Relaxed surfaces of AgCd2GaO4 (I-42m)

Miller indices refer to the conventional cell with roughly a = 5.2 Å, c = 9.2 Å. A slab's termination, or an adsorbate's site, needn't be the most stable one. Unless it was free, the lattice is the bulk crystal's, which may come from another functional.

A (101) slab (3 Ag, 6 Cd, 3 Ga and 12 O atoms), relaxed in r2SCAN with the first 8 atoms held:
24
Lattice="5.181 0 0 -2.5905 5.1199 0 0 0 27.0303" pbc="T T F"
Ag 2.591 2.498 11.669
O 4.102 0.835 12.445
Cd 0 4.403 12.786
O 1.079 2.633 13.5
Ga 0 1.188 13.903
O -1.511 4.863 14.307
Cd 2.591 3.092 15.021
O 4.102 1.541 15.361
O -0.817 3.456 7.766
Ag -2.307 4.991 7.785
Cd 2.871 2.122 8.521
O 3.746 0.237 9.06
Ga 0.102 3.85 9.331
O 1.126 2.35 9.699
Cd 0.132 0.643 10.692
O -1.021 4.103 10.781
Ag 2.5 0.122 16.265
O 1.363 3.476 16.753
Cd 0.004 1.892 17.363
O -1.662 5.102 17.976
Ga 2.411 3.644 18.333
O 3.357 2.087 18.431
Cd 2.662 0.28 19.299
O 1.237 3.762 19.694

A (112) slab (4 Ag, 8 Cd, 4 Ga and 16 O atoms), relaxed in r2SCAN with the first 12 atoms held:
32
Lattice="5.7379 0 0 0 7.3271 0 0 0 25.3641" pbc="T T F"
Ag 1.06 0 11.86
Cd 3.929 1.832 11.86
Ga 1.06 3.664 11.86
Cd 3.929 5.495 11.86
O 5.021 3.664 12.369
O 1.862 2.137 12.525
O 1.862 5.19 12.525
O 4.631 0 12.839
Ga 4.459 0 14.679
Cd 1.59 1.832 14.679
Ag 4.459 3.664 14.679
Cd 1.59 5.495 14.679
O 5.528 0 7.906
Ga 4.067 0 9.015
Cd 0.875 1.661 9.046
Cd 0.875 5.667 9.046
O 2.268 0 9.356
Ag 3.812 3.664 9.463
O 4.523 1.633 9.825
O 4.523 5.694 9.825
O 1.331 3.664 9.96
O 2.684 0 15.16
O 5.27 1.504 15.377
O 5.27 5.823 15.377
O 2.282 3.664 15.679
Cd 4.459 2.026 17.294
Cd 4.459 5.301 17.294
Ga 1.763 3.664 17.506
O 5.717 3.664 17.81
Ag 2.31 0 17.933
O 2.519 2.083 18.108
O 2.519 5.244 18.108

A (213) slab (6 Ag, 12 Cd, 6 Ga and 24 O atoms), relaxed in r2SCAN with the first 19 atoms held:
48
Lattice="5.7379 0 0 2.3391 11.3465 0 0 0 26.3098" pbc="T T F"
O 4.201 4.753 11.068
O 1.622 6.27 11.296
Cd 6.268 8.171 11.258
Ag 3.399 9.945 11.713
O 4.201 7.709 11.827
Cd 3.929 0.373 12.169
Ga 1.06 2.147 12.624
O 6.97 9.702 12.662
O 1.862 0.504 12.889
O 5.021 2.021 13.117
Cd 3.929 3.922 13.079
Ag 6.798 5.696 13.534
O 1.862 3.46 13.647
Cd 3.929 7.47 13.989
Ga 6.798 9.244 14.445
O 4.631 5.452 14.483
O 1.862 7.601 14.71
O 5.021 9.118 14.938
Cd 3.929 11.019 14.9
O 7.748 10.973 7.791
Cd 3.09 9.08 8.395
Ag 5.423 7.514 8.676
O 3.462 6.88 8.916
Ga 6.321 10.693 8.899
O 4.526 10.569 9.14
O 6.859 8.915 9.314
Cd 0.787 0.866 9.35
O 4.418 0.722 10.1
Ag 3.739 2.757 10.248
Cd 6.341 4.531 10.715
Ga 3.391 6.439 10.713
O 1.276 2.519 10.758
Ag 4.495 1.594 15.375
O 7.593 10.569 15.429
Cd 1.572 3.163 15.966
O 2.357 1.174 16.254
Ga 4.361 5.106 16.295
O 5.251 3.53 16.624
O 2.59 4.935 16.622
Cd 7.064 6.594 16.562
O 5.081 6.505 17.237
Cd 6.823 10.669 17.457
Ag 4.776 8.521 17.573
Ga 1.843 0.804 18.096
O 5.772 0.797 18.204
O 4.894 10.449 18.281
Cd 4.479 2.511 18.387
O 2.554 2.195 18.982
